Relaxed structures from a DFT study of Nb at the Σ5 (310)[001] symmetric tilt grain boundary in bcc Mo

They can include metastable forms and reference structures, such as a clean host or a free molecule. Learned potentials proposed many of the starting structures, and made any amorphous part.

A periodic cell (Mo129Nb), relaxed in r2SCAN with the first 15 atoms held:
130
Lattice="7.8769 4.9818 0 -7.8769 4.9818 0 0 0 26.3914" pbc="T T T"
Mo -4.726 4.444 0
Mo -1.575 4.444 0
Mo 1.575 4.444 0
Mo 4.726 4.444 0
Mo 0 9.426 0
Mo -1.998 1.502 1.194
Mo 1.153 1.502 1.194
Mo -3.573 6.484 1.194
Mo -0.422 6.484 1.194
Mo 2.728 6.484 1.194
Mo -1.153 1.502 25.198
Mo 1.998 1.502 25.198
Mo -2.728 6.484 25.198
Mo 0.422 6.484 25.198
Mo 3.573 6.484 25.198
Mo -3.47 3.497 2.112
Mo -0.319 3.497 2.111
Mo 2.831 3.497 2.111
Mo -1.895 8.479 2.111
Mo 1.256 8.479 2.111
Mo -0.338 0.486 3.108
Mo -5.064 5.468 3.108
Mo -1.913 5.468 3.108
Mo 1.238 5.468 3.108
Mo 4.388 5.468 3.109
Mo -1.905 2.495 4.114
Mo 1.245 2.495 4.114
Mo -3.481 7.478 4.114
Mo -0.33 7.478 4.114
Mo 2.821 7.478 4.113
Mo -6.632 4.48 5.097
Mo -3.481 4.48 5.098
Mo -0.33 4.48 5.096
Mo 2.821 4.481 5.097
Mo 5.972 4.48 5.097
Mo -0.332 1.488 6.088
Mo -5.058 6.471 6.09
Mo -1.908 6.47 6.088
Mo 1.242 6.47 6.089
Mo 4.393 6.47 6.09
Mo -5.057 3.488 7.096
Mo -1.907 3.488 7.096
Mo 1.244 3.487 7.097
Mo 4.394 3.488 7.098
Mo -0.332 8.47 7.098
Mo -6.632 5.477 8.093
Mo -3.48 5.477 8.088
Mo -0.33 5.475 8.084
Mo 2.822 5.479 8.093
Mo 5.972 5.481 8.091
Mo -3.481 2.483 9.074
Mo -0.329 2.481 9.069
Mo 2.822 2.48 9.077
Mo -1.907 7.466 9.066
Mo 1.245 7.462 9.075
Mo -5.065 4.486 10.082
Mo -1.912 4.491 10.078
Mo 1.243 4.487 10.078
Mo 4.39 4.497 10.079
Mo -0.338 9.477 10.08
Mo -0.306 6.467 11.042
Mo -1.897 1.481 11.082
Mo 1.253 1.478 11.079
Mo -3.475 6.47 11.063
Mo 2.837 6.463 11.084
Mo -3.569 3.48 12.005
Mo -0.395 3.455 11.985
Mo 2.734 3.481 12.001
Mo 1.147 8.449 12.006
Mo -1.994 8.466 11.994
Mo 0.002 0.529 13.197
Mo -4.739 5.515 13.187
Nb -1.574 5.545 13.196
Mo 1.59 5.514 13.203
Mo 4.725 5.511 13.193
Mo -2.755 3.452 14.409
Mo 0.418 3.476 14.389
Mo 3.579 3.464 14.388
Mo -1.156 8.463 14.4
Mo 1.993 8.46 14.393
Mo -1.252 1.481 15.31
Mo 1.891 1.481 15.31
Mo 0.326 6.47 15.328
Mo 3.474 6.46 15.313
Mo -2.843 6.466 15.35
Mo -4.396 4.489 16.314
Mo -1.24 4.492 16.314
Mo 1.913 4.487 16.31
Mo 5.062 4.497 16.312
Mo 0.334 9.48 16.313
Mo -2.821 2.482 17.323
Mo 0.331 2.484 17.318
Mo 3.482 2.481 17.317
Mo -1.243 7.467 17.326
Mo 1.904 7.463 17.315
Mo -5.972 5.48 18.302
Mo -2.82 5.477 18.311
Mo 0.33 5.478 18.306
Mo 3.482 5.478 18.302
Mo 6.632 5.481 18.303
Mo -4.396 3.488 19.295
Mo -1.246 3.488 19.296
Mo 1.905 3.489 19.296
Mo 5.056 3.489 19.294
Mo 0.33 8.47 19.294
Mo 0.33 1.489 20.302
Mo -4.396 6.471 20.303
Mo -1.245 6.47 20.304
Mo 1.905 6.471 20.302
Mo 5.056 6.47 20.304
Mo -5.97 4.481 21.296
Mo -2.819 4.479 21.297
Mo 0.333 4.48 21.295
Mo 3.483 4.48 21.295
Mo 6.633 4.48 21.295
Mo -1.244 2.496 22.278
Mo 1.906 2.496 22.279
Mo -2.82 7.478 22.278
Mo 0.331 7.478 22.278
Mo 3.482 7.477 22.279
Mo 0.337 0.487 23.283
Mo -4.389 5.468 23.284
Mo -1.239 5.469 23.284
Mo 1.912 5.469 23.284
Mo 5.063 5.468 23.284
Mo -2.833 3.497 24.283
Mo 0.318 3.497 24.282
Mo 3.469 3.497 24.283
Mo -1.257 8.48 24.283
Mo 1.894 8.479 24.283

A periodic cell (Mo129Nb), relaxed in r2SCAN with the first 15 atoms held:
130
Lattice="7.8769 4.9818 0 -7.8769 4.9818 0 0 0 26.3914" pbc="T T T"
Mo -4.726 4.444 0
Mo -1.575 4.444 0
Mo 1.575 4.444 0
Mo 4.726 4.444 0
Mo 0 9.426 0
Mo -1.998 1.502 1.194
Mo 1.153 1.502 1.194
Mo -3.573 6.484 1.194
Mo -0.422 6.484 1.194
Mo 2.728 6.484 1.194
Mo -1.153 1.502 25.198
Mo 1.998 1.502 25.198
Mo -2.728 6.484 25.198
Mo 0.422 6.484 25.198
Mo 3.573 6.484 25.198
Mo -3.472 3.495 2.11
Mo -0.321 3.495 2.111
Mo 2.83 3.495 2.111
Mo -1.896 8.477 2.111
Mo 1.255 8.477 2.112
Mo -0.34 0.483 3.109
Mo -5.066 5.465 3.107
Mo -1.916 5.465 3.108
Mo 1.235 5.465 3.107
Mo 4.386 5.464 3.109
Mo -1.908 2.49 4.115
Mo 1.243 2.491 4.114
Mo -3.484 7.473 4.115
Mo -0.333 7.473 4.114
Mo 2.818 7.473 4.115
Mo -6.635 4.475 5.1
Mo -3.485 4.473 5.095
Mo -0.333 4.474 5.097
Mo 2.818 4.475 5.099
Mo 5.968 4.474 5.097
Mo -0.337 1.48 6.091
Mo -5.062 6.463 6.088
Mo -1.911 6.463 6.089
Mo 1.238 6.463 6.088
Mo 4.39 6.463 6.092
Mo -5.063 3.479 7.101
Mo -1.912 3.479 7.098
Mo 1.239 3.479 7.1
Mo 4.39 3.479 7.097
Mo -0.337 8.46 7.094
Mo -6.64 5.467 8.095
Mo -3.485 5.467 8.08
Mo -0.333 5.47 8.089
Mo 2.819 5.468 8.096
Mo 5.968 5.468 8.091
Mo -3.485 2.473 9.076
Mo -0.336 2.475 9.075
Mo 2.811 2.473 9.07
Mo 1.242 7.449 9.072
Mo -1.91 7.454 9.076
Mo -5.06 4.484 10.081
Mo -1.915 4.474 10.078
Mo 1.228 4.48 10.083
Mo 4.373 4.48 10.078
Mo -0.335 9.463 10.069
Mo -3.497 6.419 11.045
Mo -1.897 1.466 11.078
Mo 1.247 1.468 11.077
Mo -0.315 6.438 11.07
Mo 2.83 6.454 11.083
Mo -3.571 3.47 12.007
Mo -0.429 3.457 12.006
Mo 2.702 3.465 12.013
Mo 1.158 8.451 12.001
Nb -2.024 8.41 12.053
Mo 0.006 0.527 13.19
Mo -4.711 5.524 13.197
Mo -1.552 5.496 13.203
Mo 1.581 5.515 13.2
Mo 4.715 5.549 13.226
Mo -2.728 3.485 14.398
Mo 0.42 3.48 14.4
Mo 3.569 3.498 14.399
Mo -1.135 8.483 14.448
Mo 2.005 8.47 14.391
Mo -1.249 1.497 15.316
Mo 1.901 1.493 15.31
Mo -2.822 6.479 15.3
Mo 0.331 6.471 15.317
Mo 3.476 6.478 15.318
Mo -4.385 4.506 16.311
Mo -1.234 4.505 16.312
Mo 1.914 4.503 16.313
Mo 5.063 4.506 16.321
Mo 0.345 9.488 16.318
Mo -2.815 2.496 17.321
Mo 0.336 2.493 17.319
Mo 3.487 2.494 17.316
Mo -1.242 7.473 17.326
Mo 1.91 7.476 17.32
Mo -5.964 5.49 18.304
Mo -2.815 5.492 18.3
Mo 0.335 5.489 18.305
Mo 3.485 5.489 18.305
Mo 6.637 5.49 18.306
Mo -4.393 3.497 19.295
Mo -1.242 3.498 19.295
Mo 1.909 3.497 19.295
Mo 5.06 3.497 19.296
Mo 0.334 8.479 19.295
Mo 0.333 1.497 20.304
Mo -4.394 6.478 20.302
Mo -1.243 6.478 20.305
Mo 1.909 6.479 20.303
Mo 5.059 6.478 20.304
Mo -5.967 4.486 21.296
Mo -2.816 4.487 21.294
Mo 0.334 4.486 21.295
Mo 3.485 4.486 21.296
Mo 6.636 4.486 21.296
Mo -1.243 2.501 22.279
Mo 1.909 2.501 22.278
Mo -2.818 7.483 22.279
Mo 0.333 7.483 22.279
Mo 3.484 7.483 22.279
Mo 0.338 0.491 23.283
Mo -4.388 5.472 23.283
Mo -1.237 5.472 23.284
Mo 1.914 5.472 23.283
Mo 5.064 5.472 23.284
Mo -2.832 3.499 24.282
Mo 0.319 3.499 24.283
Mo 3.47 3.499 24.283
Mo -1.257 8.481 24.283
Mo 1.894 8.481 24.283

A periodic cell (Mo129Nb), relaxed in r2SCAN with the first 15 atoms held:
130
Lattice="7.8769 4.9818 0 -7.8769 4.9818 0 0 0 26.3914" pbc="T T T"
Mo -4.726 4.444 0
Mo -1.575 4.444 0
Mo 1.575 4.444 0
Mo 4.726 4.444 0
Mo 0 9.426 0
Mo -1.998 1.502 1.194
Mo 1.153 1.502 1.194
Mo -3.573 6.484 1.194
Mo -0.422 6.484 1.194
Mo 2.728 6.484 1.194
Mo -1.153 1.502 25.198
Mo 1.998 1.502 25.198
Mo -2.728 6.484 25.198
Mo 0.422 6.484 25.198
Mo 3.573 6.484 25.198
Mo -3.469 3.499 2.111
Mo -0.319 3.499 2.111
Mo 2.832 3.499 2.113
Mo -1.894 8.481 2.113
Mo 1.257 8.481 2.111
Mo -0.338 0.49 3.11
Mo -5.063 5.471 3.109
Mo -1.913 5.471 3.11
Mo 1.238 5.471 3.11
Mo 4.388 5.471 3.109
Mo -1.904 2.5 4.114
Mo 1.247 2.5 4.116
Mo -3.48 7.482 4.115
Mo -0.33 7.482 4.116
Mo 2.821 7.482 4.115
Mo -6.63 4.485 5.098
Mo -3.48 4.486 5.098
Mo -0.33 4.486 5.098
Mo 2.822 4.485 5.099
Mo 5.973 4.485 5.099
Mo -0.331 1.494 6.093
Mo -5.056 6.475 6.088
Mo -1.906 6.476 6.09
Mo 1.245 6.476 6.092
Mo 4.395 6.476 6.09
Mo -5.056 3.496 7.098
Mo -1.905 3.495 7.095
Mo 1.248 3.494 7.103
Mo 4.396 3.495 7.099
Mo -0.332 8.476 7.101
Mo -6.629 5.486 8.093
Mo -3.477 5.488 8.094
Mo -0.325 5.486 8.093
Mo 2.824 5.489 8.091
Mo 5.974 5.489 8.091
Mo -3.479 2.49 9.073
Mo -0.334 2.493 9.075
Mo 2.814 2.497 9.068
Mo -1.897 7.475 9.074
Mo 1.25 7.473 9.076
Mo -5.064 4.494 10.08
Mo -1.903 4.487 10.076
Mo 1.241 4.499 10.083
Mo 4.394 4.503 10.084
Mo -0.33 9.484 10.08
Mo -1.896 1.491 11.075
Mo 1.25 1.487 11.087
Nb -3.466 6.476 11.125
Mo -0.309 6.469 11.09
Mo 2.835 6.467 11.076
Mo -3.569 3.461 12.008
Mo -0.423 3.474 12.004
Mo 2.716 3.504 12.006
Mo -1.958 8.507 12.006
Mo 1.166 8.458 12.003
Mo -0.015 0.527 13.191
Mo -4.759 5.465 13.229
Mo -1.552 5.49 13.21
Mo 1.587 5.527 13.203
Mo 4.726 5.527 13.203
Mo -2.728 3.458 14.396
Mo 0.424 3.466 14.39
Mo 3.578 3.462 14.38
Mo -1.146 8.441 14.399
Mo 1.994 8.436 14.403
Mo -1.258 1.468 15.317
Mo 1.889 1.467 15.312
Mo -2.835 6.449 15.302
Mo 0.317 6.448 15.32
Mo 3.468 6.449 15.319
Mo -4.39 4.481 16.315
Mo -1.241 4.482 16.31
Mo 1.911 4.479 16.308
Mo 5.061 4.479 16.308
Mo 0.333 9.463 16.316
Mo -2.823 2.472 17.319
Mo 0.328 2.474 17.316
Mo 3.479 2.473 17.312
Mo -1.25 7.454 17.318
Mo 1.902 7.454 17.321
Mo -5.972 5.471 18.301
Mo -2.821 5.472 18.299
Mo 0.329 5.471 18.303
Mo 3.481 5.469 18.302
Mo 6.63 5.471 18.303
Mo -4.397 3.481 19.294
Mo -1.247 3.481 19.292
Mo 1.904 3.481 19.292
Mo 5.055 3.481 19.292
Mo 0.328 8.463 19.294
Mo 0.329 1.483 20.301
Mo -4.397 6.465 20.3
Mo -1.246 6.464 20.301
Mo 1.904 6.464 20.302
Mo 5.055 6.464 20.302
Mo -5.971 4.475 21.294
Mo -2.82 4.475 21.294
Mo 0.331 4.474 21.294
Mo 3.482 4.475 21.294
Mo 6.633 4.475 21.294
Mo -1.245 2.492 22.277
Mo 1.906 2.492 22.277
Mo -2.821 7.474 22.277
Mo 0.33 7.473 22.277
Mo 3.481 7.474 22.277
Mo 0.337 0.484 23.283
Mo -4.389 5.466 23.283
Mo -1.238 5.466 23.283
Mo 1.912 5.466 23.283
Mo 5.063 5.466 23.283
Mo -2.832 3.496 24.282
Mo 0.319 3.495 24.282
Mo 3.469 3.496 24.282
Mo -1.257 8.478 24.282
Mo 1.894 8.477 24.283

A periodic cell (Mo129Nb), relaxed in r2SCAN with the first 15 atoms held:
130
Lattice="7.8769 4.9818 0 -7.8769 4.9818 0 0 0 26.3914" pbc="T T T"
Mo -4.726 4.444 0
Mo -1.575 4.444 0
Mo 1.575 4.444 0
Mo 4.726 4.444 0
Mo 0 9.426 0
Mo -1.998 1.502 1.194
Mo 1.153 1.502 1.194
Mo -3.573 6.484 1.194
Mo -0.422 6.484 1.194
Mo 2.728 6.484 1.194
Mo -1.153 1.502 25.198
Mo 1.998 1.502 25.198
Mo -2.728 6.484 25.198
Mo 0.422 6.484 25.198
Mo 3.573 6.484 25.198
Mo -3.47 3.498 2.113
Mo -0.32 3.498 2.112
Mo 2.831 3.498 2.112
Mo -1.895 8.48 2.112
Mo 1.256 8.48 2.112
Mo -0.339 0.488 3.109
Mo -5.065 5.47 3.11
Mo -1.915 5.469 3.109
Mo 1.237 5.469 3.11
Mo 4.389 5.47 3.11
Mo -1.906 2.497 4.116
Mo 1.245 2.497 4.116
Mo -3.481 7.479 4.115
Mo -0.331 7.479 4.112
Mo 2.819 7.479 4.114
Mo -6.633 4.482 5.098
Mo -3.482 4.482 5.101
Mo -0.331 4.482 5.099
Mo 2.82 4.482 5.101
Mo 5.971 4.481 5.098
Mo -0.333 1.491 6.09
Mo -5.06 6.472 6.094
Mo -1.909 6.472 6.088
Mo 1.243 6.472 6.089
Mo 4.394 6.471 6.094
Mo -5.057 3.488 7.099
Mo -1.908 3.494 7.101
Mo 1.242 3.495 7.1
Mo 4.391 3.489 7.1
Mo -0.333 8.469 7.093
Mo -6.621 5.488 8.085
Mo -3.476 5.483 8.096
Mo -0.33 5.481 8.092
Mo 2.816 5.482 8.097
Mo 5.961 5.488 8.086
Mo -3.482 2.486 9.079
Mo -0.333 2.491 9.078
Mo 2.816 2.487 9.08
Mo -1.917 7.453 9.072
Mo 1.253 7.456 9.073
Mo -5.057 4.491 10.086
Mo -1.911 4.492 10.085
Mo 1.234 4.493 10.085
Mo 4.381 4.49 10.09
Nb -0.337 9.477 10.091
Mo -1.909 1.498 11.1
Mo 1.265 1.493 11.098
Mo -3.472 6.456 11.084
Mo -0.324 6.458 11.088
Mo 2.827 6.46 11.087
Mo -3.568 3.477 12.003
Mo -0.42 3.481 12.006
Mo 2.721 3.473 12.008
Mo -2.025 8.444 12.027
Mo 1.164 8.446 12.026
Mo -0.003 0.529 13.198
Mo -4.721 5.511 13.203
Mo -1.572 5.509 13.2
Mo 1.574 5.51 13.2
Mo 4.717 5.513 13.203
Mo -2.727 3.469 14.394
Mo 0.425 3.468 14.394
Mo 3.574 3.471 14.395
Mo -1.153 8.454 14.399
Mo 1.999 8.451 14.398
Mo -1.257 1.477 15.313
Mo 1.896 1.475 15.312
Mo -2.83 6.458 15.312
Mo 0.32 6.457 15.313
Mo 3.47 6.457 15.315
Mo -4.387 4.488 16.311
Mo -1.238 4.487 16.31
Mo 1.913 4.487 16.311
Mo 5.064 4.488 16.312
Mo 0.338 9.47 16.31
Mo -2.82 2.479 17.317
Mo 0.331 2.479 17.316
Mo 3.482 2.479 17.316
Mo -1.245 7.461 17.317
Mo 1.906 7.461 17.318
Mo -5.969 5.477 18.302
Mo -2.819 5.477 18.301
Mo 0.332 5.476 18.302
Mo 3.483 5.477 18.302
Mo 6.634 5.477 18.302
Mo -4.395 3.486 19.293
Mo -1.244 3.486 19.292
Mo 1.906 3.486 19.293
Mo 5.057 3.486 19.293
Mo 0.331 8.468 19.292
Mo 0.331 1.487 20.301
Mo -4.395 6.469 20.301
Mo -1.244 6.469 20.301
Mo 1.906 6.469 20.301
Mo 5.057 6.469 20.301
Mo -5.969 4.478 21.294
Mo -2.818 4.479 21.294
Mo 0.333 4.479 21.294
Mo 3.484 4.479 21.294
Mo 6.635 4.479 21.294
Mo -1.244 2.495 22.277
Mo 1.907 2.495 22.277
Mo -2.819 7.477 22.277
Mo 0.332 7.477 22.277
Mo 3.482 7.477 22.277
Mo 0.338 0.486 23.283
Mo -4.389 5.468 23.283
Mo -1.238 5.468 23.283
Mo 1.913 5.468 23.283
Mo 5.064 5.468 23.283
Mo -2.832 3.497 24.282
Mo 0.319 3.497 24.282
Mo 3.47 3.497 24.282
Mo -1.257 8.479 24.282
Mo 1.894 8.479 24.282

A slab (Mo129Nb), relaxed in r2SCAN with the first 15 atoms held:
130
Lattice="7.8769 4.9818 0 -7.8769 4.9818 0 0 0 37.72" pbc="T T F"
Mo -1.161 1.522 17.173
Mo 1.989 1.522 17.173
Mo -2.737 6.504 17.173
Mo 0.414 6.504 17.173
Mo 3.565 6.504 17.173
Mo -4.721 4.457 18.357
Mo -1.57 4.457 18.357
Mo 1.581 4.457 18.357
Mo 4.732 4.457 18.357
Mo 0.005 9.439 18.357
Mo -1.973 1.498 19.564
Mo 1.178 1.498 19.564
Mo -3.548 6.48 19.564
Mo -0.397 6.48 19.564
Mo 2.754 6.48 19.564
Mo -2.823 3.407 6.492
Mo 0.328 3.407 6.492
Mo 3.478 3.407 6.492
Mo -1.248 8.389 6.492
Mo 1.903 8.389 6.492
Mo -1.251 1.571 7.282
Mo 1.9 1.571 7.282
Mo -2.826 6.553 7.282
Mo 0.324 6.553 7.282
Mo 3.475 6.553 7.282
Mo -4.403 4.505 8.245
Mo -1.252 4.505 8.245
Mo 1.899 4.505 8.245
Mo 5.049 4.505 8.245
Mo 0.323 9.487 8.245
Mo -2.825 2.498 9.289
Mo 0.326 2.498 9.289
Mo 3.477 2.498 9.289
Mo -1.249 7.48 9.289
Mo 1.901 7.48 9.289
Mo -5.977 5.487 10.256
Mo -2.826 5.487 10.256
Mo 0.325 5.487 10.256
Mo 3.476 5.487 10.256
Mo 6.626 5.487 10.256
Mo -4.399 3.505 11.27
Mo -1.248 3.505 11.27
Mo 1.902 3.505 11.27
Mo 5.053 3.505 11.27
Mo 0.327 8.486 11.27
Mo 0.321 1.515 12.264
Mo -4.405 6.497 12.264
Mo -1.255 6.497 12.264
Mo 1.896 6.497 12.264
Mo 5.047 6.497 12.264
Mo -5.981 4.505 13.257
Mo -2.83 4.505 13.257
Mo 0.32 4.505 13.257
Mo 3.471 4.506 13.257
Mo 6.622 4.505 13.257
Mo -1.252 2.519 14.248
Mo 1.898 2.519 14.248
Mo -2.828 7.501 14.249
Mo 0.323 7.501 14.248
Mo 3.474 7.501 14.248
Mo 0.328 0.51 15.247
Mo -4.398 5.492 15.247
Mo -1.248 5.492 15.247
Mo 1.903 5.492 15.247
Mo 5.054 5.492 15.247
Mo -2.84 3.519 16.249
Mo 0.31 3.52 16.248
Mo 3.461 3.52 16.248
Mo -1.265 8.501 16.248
Mo 1.886 8.501 16.249
Mo -3.456 3.493 20.468
Mo -0.305 3.492 20.468
Mo 2.846 3.493 20.467
Mo -1.88 8.475 20.466
Mo 1.271 8.475 20.467
Mo -0.318 0.479 21.474
Mo -5.045 5.462 21.474
Mo -1.894 5.462 21.474
Mo 1.257 5.461 21.474
Mo 4.408 5.461 21.474
Mo -1.887 2.492 22.486
Mo 1.263 2.492 22.484
Mo -3.462 7.474 22.486
Mo -0.311 7.474 22.486
Mo 2.84 7.474 22.484
Mo -6.608 4.477 23.462
Mo -3.457 4.478 23.462
Mo -0.307 4.478 23.461
Mo 2.844 4.477 23.462
Mo 5.995 4.478 23.461
Mo -0.306 1.486 24.458
Mo -5.031 6.468 24.461
Mo -1.883 6.469 24.459
Mo 1.266 6.468 24.461
Mo 4.418 6.469 24.459
Mo -5.038 3.483 25.461
Mo -1.889 3.486 25.466
Mo 1.26 3.483 25.461
Mo 4.412 3.484 25.463
Mo -0.313 8.466 25.463
Mo -3.462 5.469 26.45
Mo -6.615 5.471 26.455
Mo -0.313 5.469 26.45
Mo 2.839 5.471 26.455
Mo 5.989 5.472 26.452
Mo -3.459 2.471 27.457
Mo -0.307 2.471 27.457
Mo 2.845 2.467 27.462
Mo 1.266 7.449 27.462
Mo -1.883 7.453 27.458
Mo -5.032 4.461 28.429
Mo 1.268 4.461 28.429
Mo 4.417 4.472 28.429
Mo -0.304 9.454 28.429
Mo -1.882 4.476 28.454
Mo -1.882 1.499 29.478
Mo 1.261 1.494 29.476
Mo -3.463 6.476 29.465
Mo -0.302 6.476 29.465
Mo 2.851 6.476 29.476
Mo -3.477 3.523 30.426
Mo -0.297 3.523 30.426
Mo 2.845 3.538 30.446
Mo -1.887 8.523 30.427
Mo 1.258 8.52 30.446
Mo -0.313 0.389 31.233
Mo -5.052 5.35 31.228
Mo 1.286 5.35 31.228
Mo 4.423 5.372 31.233
Nb -1.883 5.46 31.329

A slab (Mo129Nb), relaxed in r2SCAN with the first 15 atoms held:
130
Lattice="7.8769 4.9818 0 -7.8769 4.9818 0 0 0 37.72" pbc="T T F"
Mo -1.161 1.522 17.173
Mo 1.989 1.522 17.173
Mo -2.737 6.504 17.173
Mo 0.414 6.504 17.173
Mo 3.565 6.504 17.173
Mo -4.721 4.457 18.357
Mo -1.57 4.457 18.357
Mo 1.581 4.457 18.357
Mo 4.732 4.457 18.357
Mo 0.005 9.439 18.357
Mo -1.973 1.498 19.564
Mo 1.178 1.498 19.564
Mo -3.548 6.48 19.564
Mo -0.397 6.48 19.564
Mo 2.754 6.48 19.564
Mo -2.829 3.413 6.494
Mo 0.322 3.414 6.494
Mo 3.473 3.414 6.494
Mo -1.254 8.395 6.494
Mo 1.897 8.395 6.494
Mo -1.256 1.578 7.283
Mo 1.895 1.578 7.283
Mo -2.832 6.56 7.283
Mo 0.319 6.56 7.283
Mo 3.47 6.56 7.283
Mo -4.408 4.511 8.246
Mo -1.257 4.511 8.246
Mo 1.894 4.511 8.246
Mo 5.044 4.511 8.246
Mo 0.318 9.493 8.246
Mo -2.829 2.504 9.29
Mo 0.321 2.504 9.29
Mo 3.472 2.504 9.29
Mo -1.254 7.486 9.29
Mo 1.897 7.486 9.29
Mo -5.981 5.492 10.257
Mo -2.83 5.492 10.257
Mo 0.321 5.492 10.257
Mo 3.471 5.492 10.257
Mo 6.622 5.492 10.257
Mo -4.403 3.51 11.271
Mo -1.252 3.51 11.271
Mo 1.899 3.51 11.271
Mo 5.049 3.51 11.271
Mo 0.323 8.492 11.271
Mo 0.317 1.519 12.265
Mo -4.409 6.501 12.265
Mo -1.258 6.501 12.265
Mo 1.893 6.501 12.265
Mo 5.043 6.501 12.265
Mo -5.984 4.509 13.258
Mo -2.834 4.509 13.258
Mo 0.317 4.509 13.257
Mo 3.468 4.509 13.258
Mo 6.619 4.509 13.257
Mo -1.255 2.522 14.249
Mo 1.896 2.522 14.249
Mo -2.83 7.504 14.249
Mo 0.321 7.504 14.249
Mo 3.471 7.504 14.249
Mo 0.326 0.513 15.247
Mo -4.4 5.495 15.247
Mo -1.249 5.495 15.247
Mo 1.901 5.495 15.247
Mo 5.052 5.495 15.247
Mo -2.842 3.521 16.249
Mo 0.309 3.521 16.249
Mo 3.46 3.521 16.249
Mo -1.266 8.503 16.249
Mo 1.885 8.503 16.249
Mo -3.453 3.495 20.468
Mo -0.302 3.495 20.468
Mo 2.848 3.495 20.468
Mo -1.878 8.477 20.467
Mo 1.273 8.477 20.468
Mo -0.316 0.482 21.475
Mo -5.042 5.465 21.472
Mo -1.891 5.465 21.474
Mo 1.259 5.465 21.472
Mo 4.41 5.464 21.475
Mo -1.884 2.496 22.484
Mo 1.267 2.497 22.484
Mo -3.459 7.478 22.485
Mo -0.308 7.477 22.485
Mo 2.842 7.479 22.484
Mo -6.605 4.484 23.463
Mo -3.454 4.482 23.461
Mo -0.303 4.481 23.462
Mo 2.849 4.483 23.463
Mo 5.999 4.483 23.46
Mo -0.303 1.492 24.461
Mo -5.028 6.474 24.456
Mo -1.879 6.475 24.46
Mo 1.271 6.474 24.456
Mo 4.424 6.474 24.461
Mo -5.035 3.49 25.462
Mo -1.885 3.49 25.46
Mo 1.266 3.49 25.462
Mo 4.418 3.49 25.462
Mo -0.31 8.472 25.462
Mo -6.613 5.477 26.456
Mo -3.459 5.479 26.45
Mo -0.307 5.479 26.45
Mo 2.848 5.477 26.455
Mo 5.994 5.475 26.451
Mo -3.453 2.481 27.46
Mo -0.302 2.48 27.46
Mo 2.849 2.478 27.454
Mo -1.877 7.469 27.472
Mo 1.273 7.46 27.454
Mo -5.024 4.475 28.428
Mo -1.876 4.473 28.426
Mo 1.271 4.475 28.428
Mo 4.419 4.477 28.431
Mo -0.295 9.459 28.431
Mo -1.877 1.48 29.476
Mo 1.275 1.502 29.472
Mo -3.459 6.474 29.466
Mo -0.295 6.474 29.466
Mo 2.849 6.484 29.472
Mo -3.459 3.543 30.445
Mo -0.302 3.543 30.445
Mo 2.84 3.558 30.43
Mo 1.275 8.54 30.43
Nb -1.88 8.491 30.532
Mo -0.248 0.479 31.236
Mo -1.876 5.324 31.241
Mo -5.002 5.381 31.232
Mo 1.25 5.381 31.232
Mo 4.374 5.461 31.236
